Relaxed surfaces of Mn4SiCo3O16H3 (P1)

Miller indices refer to the conventional cell with roughly a = 4.5 Å, b = 5.1 Å, c = 9.4 Å, alpha = 97.0°, beta = 90.6°, gamma = 91.1°. A slab's termination, or an adsorbate's site, needn't be the most stable one. Unless it was free, the lattice is the bulk crystal's, which may come from another functional.

A (-111) slab (12 Co, 12 H, 16 Mn, 64 O and 4 Si atoms, net moment 2 μB), relaxed in r2SCAN+rVV10 with the first 43 atoms held:
108
Lattice="6.7538 0 0 2.0332 10.2062 0 0 0 26.7009" pbc="T T F"
O 3.531 3.16 11.505
O 2.352 5.691 11.508
O 7.908 8.263 11.49
O 4.746 0.636 11.563
Mn 7.413 6.478 11.632
Mn 6.226 9.049 11.639
Mn 3.025 1.379 11.71
Si 6.402 1.375 11.705
Co 5.252 3.876 11.721
Co 4.036 6.491 11.715
Co 2.837 9.076 11.698
O 1.304 2.119 11.849
Mn 1.856 3.913 11.773
O 6.925 4.697 11.905
O 5.73 7.268 11.887
O 4.554 9.805 11.905
O 0.072 0.114 12.895
O 5.807 2.532 12.889
O 3.276 7.69 12.922
O 4.469 5.115 12.953
H 3.581 4.675 13.164
H 1.98 7.074 13.345
H 7.527 9.663 13.356
O 3.265 1.599 13.629
O 2.246 4.017 13.625
O 7.826 6.649 13.573
O 6.637 9.225 13.567
O 6.553 4.536 14.613
O 5.375 7.067 14.616
O 4.177 9.64 14.598
Mn 0.461 0.219 14.747
O 1.014 2.013 14.671
Mn 3.682 7.855 14.74
Co 3.826 0.247 14.806
Si 2.671 2.752 14.813
Mn 6.048 2.755 14.818
Co 1.52 5.253 14.829
Co 7.059 7.867 14.823
Mn 4.879 5.289 14.881
O 5.544 0.975 15.013
O 4.327 3.496 14.956
O 3.194 6.074 15.013
O 1.999 8.645 14.995
H 7.865 6.705 6.715
O 7.136 6.372 7.256
O 2.867 1.26 7.421
O 1.662 3.81 7.373
O 5.987 9.01 7.442
O 0.484 1.728 8.346
O 6.043 4.262 8.282
O 4.863 6.886 8.279
Mn 4.348 5.086 8.433
O 3.719 9.493 8.38
Co 2.217 2.466 8.506
Co 7.751 5.04 8.47
O 2.659 5.87 8.462
Mn 3.171 7.647 8.452
Co 6.53 7.71 8.514
O 8.245 8.469 8.545
Si 3.367 0.014 8.575
O 5.044 0.704 8.598
Mn 5.531 2.524 8.636
O 3.851 3.297 8.616
Mn 0.021 0.008 8.768
O 7.05 6.326 9.741
O 2.804 1.161 9.775
O 1.447 3.735 9.81
O 5.832 8.943 9.783
H 7.313 3.303 10.023
H 5.672 5.675 10.226
H 4.467 8.262 10.246
O 0.261 0.218 10.538
O 5.979 2.628 10.536
O 4.79 5.264 10.492
O 3.586 7.841 10.493
O 3.094 1.506 15.976
O 2.052 3.916 15.982
O 7.515 6.502 16.03
O 6.308 9.07 16.038
H 6.636 6.072 16.276
H 1.782 0.835 16.495
H 4.946 8.432 16.52
O 0.891 0.397 16.73
O 6.266 2.975 16.743
O 5.274 5.391 16.744
O 4.059 8.019 16.748
Mn 2.295 4.129 17.749
Mn 6.724 9.242 17.794
O 5.228 0.791 17.943
O 4.014 3.441 17.938
Mn 3.537 1.615 17.967
Co 6.855 1.687 17.988
Si 5.699 4.118 17.959
O 2.858 5.884 17.968
Co 4.573 6.609 18.02
O 8.413 8.513 18.048
Co 3.367 9.26 18.044
O 7.385 4.866 18.147
Mn 7.928 6.696 18.07
O 1.813 2.427 18.19
O 6.234 7.492 18.204
O 5.09 10.007 18.218
O 6.159 2.872 19.088
O 5.133 5.327 19.097
O 0.74 0.38 19.253
O 3.95 7.923 19.27
H 6.724 0.067 19.745
H 3.225 7.554 19.79

A (-111) slab (12 Co, 12 H, 16 Mn, 64 O and 4 Si atoms, net moment 1 μB), relaxed in r2SCAN+rVV10 with the first 43 atoms held:
108
Lattice="6.7538 0 0 2.0332 10.2062 0 0 0 26.7009" pbc="T T F"
O 3.531 3.16 11.505
O 2.352 5.691 11.508
O 7.908 8.263 11.49
O 4.746 0.636 11.563
Mn 7.413 6.478 11.632
Mn 6.226 9.049 11.639
Mn 3.025 1.379 11.71
Si 6.402 1.375 11.705
Co 5.252 3.876 11.721
Co 4.036 6.491 11.715
Co 2.837 9.076 11.698
O 1.304 2.119 11.849
Mn 1.856 3.913 11.773
O 6.925 4.697 11.905
O 5.73 7.268 11.887
O 4.554 9.805 11.905
O 0.072 0.114 12.895
O 5.807 2.532 12.889
O 3.276 7.69 12.922
O 4.469 5.115 12.953
H 3.581 4.675 13.164
H 1.98 7.074 13.345
H 7.527 9.663 13.356
O 3.265 1.599 13.629
O 2.246 4.017 13.625
O 7.826 6.649 13.573
O 6.637 9.225 13.567
O 6.553 4.536 14.613
O 5.375 7.067 14.616
O 4.177 9.64 14.598
Mn 0.461 0.219 14.747
O 1.014 2.013 14.671
Mn 3.682 7.855 14.74
Co 3.826 0.247 14.806
Si 2.671 2.752 14.813
Mn 6.048 2.755 14.818
Co 1.52 5.253 14.829
Co 7.059 7.867 14.823
Mn 4.879 5.289 14.881
O 5.544 0.975 15.013
O 4.327 3.496 14.956
O 3.194 6.074 15.013
O 1.999 8.645 14.995
H 7.855 6.694 6.702
O 7.143 6.366 7.267
O 2.897 1.244 7.42
O 1.71 3.792 7.392
O 6.006 9.014 7.449
O 6.074 4.229 8.312
O 4.875 6.881 8.28
O 0.481 1.745 8.358
Mn 4.369 5.078 8.428
O 3.721 9.483 8.386
Co 2.228 2.484 8.527
Co 1.019 5.044 8.483
O 2.682 5.861 8.457
Mn 3.181 7.644 8.453
Co 6.538 7.714 8.521
Si 3.361 0.031 8.559
O 5.061 0.727 8.638
O 3.907 3.268 8.601
O 8.253 8.468 8.557
Mn 5.562 2.523 8.721
Mn 0.03 0.005 8.769
O 7.052 6.328 9.75
O 2.804 1.169 9.785
O 1.478 3.754 9.826
O 5.834 8.949 9.782
H 7.355 3.328 10.015
H 5.678 5.677 10.23
H 4.47 8.266 10.246
O 0.264 0.224 10.54
O 5.966 2.63 10.508
O 4.794 5.26 10.491
O 3.59 7.841 10.494
O 3.094 1.506 15.975
O 2.052 3.915 15.98
O 7.514 6.502 16.029
O 6.308 9.07 16.037
H 6.635 6.071 16.276
H 1.782 0.834 16.493
H 4.946 8.432 16.518
O 0.892 0.395 16.725
O 6.265 2.973 16.737
O 5.273 5.391 16.741
O 4.059 8.019 16.743
Mn 2.293 4.128 17.748
Mn 6.723 9.242 17.794
O 5.226 0.79 17.942
O 4.012 3.441 17.929
Mn 3.536 1.615 17.969
Co 6.855 1.684 17.982
Si 5.698 4.115 17.959
O 2.857 5.884 17.966
Co 4.571 6.608 18.017
O 8.412 8.513 18.046
Co 3.366 9.259 18.041
O 7.383 4.866 18.141
Mn 7.927 6.696 18.07
O 1.812 2.427 18.187
O 6.233 7.49 18.202
O 5.089 10.007 18.216
O 6.157 2.873 19.086
O 5.13 5.325 19.094
O 0.74 0.379 19.248
O 3.948 7.924 19.266
H 6.725 0.068 19.743
H 3.224 7.556 19.789

A (-111) slab (12 Co, 12 H, 16 Mn, 64 O and 4 Si atoms), relaxed in r2SCAN+rVV10 with the first 43 atoms held:
108
Lattice="6.7538 0 0 2.0332 10.2062 0 0 0 26.5303" pbc="T T F"
O 3.531 3.16 11.515
O 2.352 5.691 11.518
O 7.908 8.263 11.5
O 4.746 0.636 11.574
Mn 7.413 6.478 11.642
Mn 6.226 9.049 11.65
Mn 3.025 1.379 11.72
Si 6.402 1.375 11.715
Co 5.252 3.876 11.732
Co 4.036 6.491 11.726
Co 2.837 9.076 11.709
Mn 1.856 3.913 11.783
O 1.304 2.119 11.859
O 6.925 4.697 11.915
O 5.73 7.268 11.898
O 4.554 9.805 11.915
O 0.072 0.114 12.906
O 5.807 2.532 12.9
O 3.276 7.69 12.933
O 4.469 5.115 12.963
H 3.581 4.675 13.175
H 1.98 7.074 13.356
H 7.527 9.663 13.366
O 3.265 1.599 13.639
O 2.246 4.017 13.635
O 7.826 6.649 13.583
O 6.637 9.225 13.578
O 6.553 4.536 14.623
O 5.375 7.067 14.626
O 4.177 9.64 14.608
O 1.014 2.013 14.682
Mn 0.461 0.219 14.757
Co 3.826 0.247 14.817
Si 2.671 2.752 14.823
Mn 6.048 2.755 14.828
Co 1.52 5.253 14.84
Mn 3.682 7.855 14.75
Co 7.059 7.867 14.834
Mn 4.879 5.289 14.891
O 5.544 0.975 15.023
O 4.327 3.496 14.967
O 3.194 6.074 15.023
O 1.999 8.645 15.005
H 2.34 4.055 6.742
H 7.857 6.772 6.758
O 1.594 3.742 7.27
O 7.119 6.407 7.265
O 2.886 1.227 7.431
O 5.995 9.013 7.457
O 6.056 4.261 8.318
O 4.868 6.886 8.299
O 0.492 1.73 8.37
O 2.664 5.863 8.374
O 3.717 9.483 8.397
Co 2.24 2.438 8.53
Mn 4.362 5.087 8.452
Co 7.737 5.093 8.484
Mn 3.177 7.648 8.456
Co 6.53 7.717 8.534
Si 3.367 0.01 8.58
O 5.057 0.719 8.625
O 3.878 3.272 8.551
O 8.245 8.466 8.564
Mn 5.555 2.527 8.697
Mn 0.02 0.002 8.786
O 2.808 1.159 9.79
O 1.482 3.757 9.795
O 7.044 6.328 9.757
O 5.832 8.949 9.796
H 7.359 3.331 10.002
H 5.672 5.675 10.24
H 4.464 8.261 10.257
O 0.263 0.221 10.55
O 5.97 2.63 10.531
O 4.788 5.26 10.502
O 3.585 7.837 10.501
O 3.093 1.508 15.986
O 2.05 3.914 15.992
O 7.511 6.5 16.037
O 6.303 9.069 16.047
H 6.631 6.069 16.286
H 1.804 0.845 16.481
H 4.945 8.426 16.533
O 0.906 0.402 16.703
O 6.268 2.962 16.745
O 5.274 5.392 16.758
O 4.058 8.013 16.756
Mn 2.286 4.125 17.764
Mn 6.717 9.254 17.804
O 5.214 0.789 17.893
O 4.012 3.457 17.937
Mn 3.545 1.628 17.988
Co 6.869 1.638 17.993
Si 5.709 4.093 17.969
O 2.85 5.888 17.973
Co 4.564 6.61 18.035
O 8.402 8.513 17.977
Mn 7.924 6.703 18.072
Co 3.336 9.311 18.053
O 1.823 2.427 18.219
O 7.374 4.871 18.158
O 6.227 7.494 18.219
O 5.079 10.025 18.228
O 0.666 0.35 19.139
O 6.143 2.864 19.101
O 5.116 5.336 19.103
O 3.927 7.958 19.271
H 3.223 7.629 19.845

A (100) slab (9 Co, 9 H, 12 Mn, 48 O and 3 Si atoms, net moment 2 μB), relaxed in r2SCAN+rVV10 with the first 27 atoms held:
81
Lattice="5.0473 0 0 -1.2258 9.3327 0 0 0 27.2354" pbc="T T F"
O 0.958 3.98 11.747
O -0.62 6.338 11.744
O 2.696 8.673 11.688
O 2.512 1.552 11.752
H 1.653 4.453 12.337
H 0.048 6.817 12.338
Co 4.336 4.579 12.448
Co 2.754 6.95 12.434
Si 1.213 9.238 12.44
Co 0.896 2.185 12.456
H 3.602 2.33 12.547
O 4.27 2.81 13.14
O 2.704 5.177 13.118
O 1.138 7.593 13.131
O 0.954 0.473 13.194
O 3.372 0.508 13.884
O 0.223 5.2 13.945
O 1.797 2.842 13.962
O 3.698 7.513 13.956
Mn 1.84 4.571 14.661
Mn 0.256 6.919 14.667
Mn 3.706 9.209 14.719
Mn 3.338 2.167 14.763
O -0.102 1.578 15.476
O 3.382 3.891 15.473
O 1.806 6.251 15.456
O 0.223 8.578 15.548
O 4.176 6.246 6.997
H -0.087 6.811 6.963
O 2.394 1.46 7.137
O 0.795 3.863 7.068
O 2.414 8.591 7.06
H 3.195 2.003 7.282
H 1.589 4.394 7.283
Co 0.905 2.224 8.013
Co 4.366 4.627 7.97
Co 2.734 7.035 7.968
Si 1.307 9.293 8.109
O 4.278 2.85 8.543
O 2.693 5.212 8.505
O 0.941 0.449 8.605
O 1.1 7.637 8.62
O 3.433 0.561 9.38
O 1.831 2.898 9.426
O 0.261 5.251 9.399
O 3.717 7.55 9.447
Mn 1.885 4.625 10.085
Mn 0.29 6.95 10.117
Mn 3.438 2.271 10.162
Mn 3.762 9.235 10.227
O -0.033 1.632 10.913
O 3.446 3.969 10.896
O 1.856 6.302 10.893
O 0.278 8.631 11.001
O 2.657 8.592 16.218
O 2.448 1.495 16.279
O 0.903 3.933 16.307
O -0.691 6.284 16.304
H 1.592 4.397 16.914
H -0.015 6.76 16.894
Co 0.819 2.156 16.989
Co 4.276 4.518 17.02
Co 2.683 6.886 17.002
Si 1.216 9.196 16.966
H 3.556 2.304 17.153
O 0.893 0.438 17.702
O 4.235 2.777 17.709
O 2.629 5.107 17.7
O 1.049 7.508 17.658
O 3.288 0.386 18.38
O 3.55 7.457 18.546
O 1.625 2.749 18.556
O 0.099 5.095 18.558
Mn 3.79 9.184 19.092
Mn 1.819 4.504 19.24
Mn 0.277 6.854 19.21
Mn 3.129 2.015 19.418
O 0.074 8.45 20.007
O 1.609 6.114 20.082
O 4.607 1.062 20.206
O 2.995 3.663 20.251

A (111) slab (12 Co, 12 H, 16 Mn, 64 O and 4 Si atoms), relaxed in r2SCAN+rVV10 with the first 43 atoms held:
108
Lattice="6.8349 0 0 2.2346 10.261 0 0 0 26.0387" pbc="T T F"
O 3.904 1.742 11.2
O 2.748 4.378 11.243
O 7.272 9.401 11.2
O 1.673 6.771 11.334
Co 5.563 0.944 11.485
Mn 2.227 0.967 11.486
Mn 1.062 3.548 11.488
Co 4.413 3.551 11.483
Si 3.278 6.066 11.486
Mn 6.69 6.067 11.487
Co 2.137 8.571 11.49
Mn 5.491 8.587 11.485
O 4.881 5.364 11.639
O 3.805 7.755 11.729
O 0.436 0.144 11.773
O 6.115 2.735 11.775
O 1.688 2.274 12.693
O 7.301 4.81 12.744
O 6.212 7.391 12.706
O 5.067 9.938 12.699
H 0.566 0.208 12.79
H 6.223 2.811 12.78
H 4.097 7.927 13.249
O 5.269 0.806 13.328
O 4.11 3.35 13.325
O 3.02 5.928 13.283
O 8.648 8.472 13.333
O 0.837 0.345 14.255
O 6.516 2.982 14.298
O 4.205 8.004 14.254
O 5.441 5.374 14.389
Co 1.346 2.155 14.538
Mn 4.829 2.152 14.542
Mn 3.623 4.67 14.542
Si 7.046 4.669 14.54
Mn 2.423 7.191 14.539
Co 5.904 7.175 14.545
Co 4.731 9.808 14.54
Mn 8.229 9.832 14.541
O 1.814 3.968 14.693
O 3.048 1.339 14.829
O 7.573 6.359 14.783
O 6.438 9.008 14.827
H 1.147 0.489 7.049
O 5.678 0.967 7.233
O 4.546 3.584 7.237
O 3.34 6.105 7.246
O 2.284 8.717 7.223
O 1.284 0.549 8.014
O 7.009 3.164 8.073
O 5.797 5.804 8.136
O 4.774 8.147 8.128
Mn 5.305 2.371 8.327
Mn 4.123 4.935 8.348
O 7.85 6.755 8.389
Mn 2.87 7.433 8.357
Mn 8.531 9.967 8.368
Co 1.745 2.366 8.476
Co 7.405 4.953 8.462
Co 5.199 9.905 8.467
Si 6.267 7.398 8.581
O 6.831 9.076 8.555
O 3.472 1.516 8.659
O 2.301 4.139 8.708
O 4.75 3.658 9.639
O 5.883 1.062 9.651
H 3.656 1.606 9.655
H 2.467 4.25 9.697
O 3.505 6.208 9.704
O 2.418 8.76 9.658
H 7.228 9.348 10.207
O 1.495 2.187 10.285
O 7.165 4.752 10.281
O 6.067 7.32 10.252
O 4.861 9.864 10.273
O 5.47 0.881 15.764
H 3.091 1.386 15.818
O 4.247 3.421 15.786
O 3.171 6.023 15.764
O 2.026 8.558 15.77
H 6.506 9.05 15.819
O 6.806 4.529 16.339
H 7.832 6.508 16.323
O 1.065 1.973 16.387
O 5.585 7.096 16.395
O 4.47 9.683 16.387
O 7.994 6.612 17.321
Si 4.05 3.32 17.442
O 3.482 1.657 17.49
O 6.875 9.247 17.463
Co 5.115 0.823 17.567
O 2.448 3.96 17.635
Co 2.883 5.727 17.554
Co 8.487 8.416 17.57
Mn 1.786 0.775 17.665
Mn 7.427 3.291 17.673
Mn 6.19 5.797 17.685
Mn 5.183 8.443 17.667
O 5.542 2.589 17.907
O 4.493 4.921 17.916
O 9.029 10.201 18.018
O 3.334 7.579 18.062
O 1.186 2.01 18.822
O 6.973 4.636 18.792
O 5.786 7.167 18.805
O 4.663 9.768 18.806
H 0.074 0.044 18.981
H 3.507 7.591 19.02

A (1-10) slab (12 Co, 12 H, 16 Mn, 64 O and 4 Si atoms, net moment 4.3 μB), relaxed in r2SCAN+rVV10 with the first 39 atoms held:
108
Lattice="6.7538 0 0 -0.9894 9.3607 0 0 0 27.7512" pbc="T T F"
Co 2.837 7.529 11.371
O 2.246 2.117 11.508
O 4.554 8.148 11.808
O 0.025 9.24 11.83
O 3.276 5.815 12.065
Si 2.671 0.529 12.209
Mn 6.048 0.531 12.215
O 1.073 4.617 12.333
H 1.98 5.094 12.26
O 4.327 1.183 12.591
O -0.201 2.279 12.612
O 2.105 8.305 12.913
Co 1.52 2.883 13.055
Mn 4.879 2.9 13.115
H 0.773 7.533 13.129
O -0.117 7.049 13.183
O 3.194 3.597 13.5
O 5.375 4.665 13.456
O 2.076 1.227 13.71
Mn 3.682 5.367 13.834
Co 0.305 5.351 13.917
O 6.288 0.102 14.098
O 1.999 6.028 14.337
O 4.177 7.098 14.293
O 0.738 3.642 14.627
H -0.15 3.157 14.681
Mn 2.494 7.789 14.694
Co 5.859 7.796 14.76
O 5.269 2.383 14.897
O 4.037 0.146 15.218
O 0.823 8.415 15.196
O -0.455 6.081 15.454
Mn 2.317 0.797 15.603
Si 5.693 0.796 15.597
H 5.002 5.36 15.648
O 4.095 4.884 15.722
O 0.596 1.45 15.98
O 2.822 2.545 16.001
O 5.128 8.571 16.301
O 2.676 5.912 6.791
O 5.067 6.681 7.439
O -0.649 8.988 7.408
Mn 3.341 7.326 7.642
H 0.03 2.352 7.789
O 1.576 3.057 7.853
Co 1.968 4.786 7.888
Co -0.188 7.368 7.936
O 5.995 1.852 8.119
O 1.614 8.027 8.074
O 3.801 9.05 8.394
H 5.404 4.805 8.511
O 0.403 5.655 8.611
Si 6.432 0.293 8.857
O 4.678 4.284 8.912
Mn 3.117 0.208 8.988
O 1.369 0.881 9.235
O 3.571 1.962 9.195
Mn 1.826 2.619 9.599
O 5.835 8.09 9.608
Co 5.272 2.644 9.661
H 4.449 7.252 9.71
O 3.58 6.762 9.781
O 2.348 4.473 9.911
O 0.164 3.363 10.085
O 5.827 0.993 10.347
Mn 0.599 5.15 10.401
Co 4.043 5.084 10.501
O 2.323 9.182 10.733
O 5.717 5.765 10.925
O 1.149 6.864 10.886
O 4.449 3.371 11.23
H 3.555 2.877 11.281
Mn -0.539 7.534 11.302
Co 4.53 3.19 16.436
Mn 1.155 3.17 16.495
H 3.777 7.815 16.519
O 2.88 7.334 16.562
O 1.639 4.933 16.832
O 6.218 3.846 16.917
O 5.073 1.532 17.073
Mn -0.029 5.593 17.285
Co 3.296 5.636 17.278
O 2.509 0.378 17.474
O 4.995 6.255 17.698
O 0.399 7.347 17.77
O 3.818 3.967 18.012
H 2.971 3.47 18.141
Mn 5.452 7.982 18.198
Co 2.06 8.102 18.18
O 1.541 2.616 18.257
O 3.775 8.74 18.543
O 0.254 0.347 18.737
Mn 5.31 1.127 18.807
O 2.588 6.428 18.845
Si 1.957 1.01 19.006
O 0.351 5.095 19.155
H 1.183 5.635 19.237
O 3.646 1.628 19.423
O 5.919 2.647 19.643
O 1.419 8.809 19.643
Co 0.926 3.385 19.801
O 5.196 7.209 20.001
Mn 4.225 3.289 20.225
Mn 3.762 5.828 20.164
H 5.983 6.673 20.206
O 1.444 1.816 20.447
O 2.568 4.206 20.358
O 4.884 4.756 21.043
